Relaxed structures from a DFT study of the aqueous cleavage of the Si-H bond of Si(GeH3)2(SiH3)-H (a cluster model of SiGe) by HF; 3 further explicit waters

They can include metastable forms and fragments. Learned potentials proposed many of the starting structures.

The reactants' complex (1 F, 2 Ge, 17 H, 3 O and 2 Si atoms, singlet), relaxed in B3LYP-D4 in a continuum of water:
25
pbc="F F F"
Si 0.186 -3.144 -1.705
Si 0.13 -1.204 -0.392
Ge 2.331 -0.689 0.398
Ge -1.346 -1.511 1.467
H -0.363 -0.067 -1.215
F -0.954 2.774 -1.956
O -2.385 1.983 0.323
O 1.122 2.798 -0.716
O 0.027 2.198 1.646
H -1.169 -3.493 -2.211
H 1.091 -2.979 -2.874
H 0.684 -4.281 -0.886
H 3.132 -1.981 0.662
H 3.103 0.152 -0.642
H 2.272 0.114 1.714
H -0.989 -0.55 2.619
H -1.252 -2.956 2.002
H -2.811 -1.243 1.055
H -0.054 2.775 -1.471
H -2.018 2.195 -0.559
H -2.739 1.084 0.239
H 1.738 2.107 -1.01
H 0.831 2.535 0.204
H -0.877 2.031 1.283
H 0.311 1.352 2.026

The products' complex (1 F, 2 Ge, 17 H, 3 O and 2 Si atoms, singlet), relaxed in B3LYP-D4 in a continuum of water:
25
pbc="F F F"
Si 1.224 -1.041 -1.248
Si -0.904 -0.041 -1.166
Ge -2.277 -0.72 0.679
Ge -0.888 2.329 -1.531
H -1.063 -3.565 -0.604
F -1.693 -0.644 -2.51
O 0.502 0.965 1.053
O 2.785 2.374 0.337
O 1.002 -0.951 2.938
H 1.282 -1.989 -2.394
H 2.285 -0.02 -1.444
H 1.519 -1.799 -0.006
H -1.567 -1.771 1.556
H -3.589 -1.349 0.157
H -2.644 0.482 1.573
H 0.479 2.804 -2.066
H -1.189 3.101 -0.231
H -1.965 2.705 -2.575
H 0.694 0.283 1.745
H -0.098 1.595 1.48
H 3.036 2.006 -0.523
H 0.366 -1.659 2.747
H 1.979 1.866 0.59
H -1.148 -3.596 -1.361
H 1.871 -1.363 2.805

An intermediate (1 F, 2 Ge, 17 H, 3 O and 2 Si atoms, singlet), relaxed in B3LYP-D4 in a continuum of water:
25
pbc="F F F"
Si -1.817 0.996 -0.224
Si -0.769 -0.806 -1.289
Ge -0.165 0.726 -3.247
Ge 1.552 -1.26 -0.907
H -1.534 -1.668 -2.231
F -1.281 -1.996 0.073
O 1.486 1.722 1.644
O -0.002 0.347 3.209
O -0.171 -1.972 2.407
H -3.03 1.397 -0.993
H -0.911 2.18 -0.207
H -2.254 0.759 1.182
H 0.887 1.864 -3.011
H 0.43 -0.019 -4.493
H -1.36 1.517 -3.885
H 1.873 -2.263 0.23
H 2.302 0.053 -0.557
H 2.241 -1.792 -2.187
H -0.076 -0.677 2.837
H 1.826 1.158 0.925
H 0.975 2.413 1.192
H -0.897 0.732 3.199
H 0.577 0.903 2.563
H -0.605 -1.991 1.506
H 0.723 -2.323 2.266
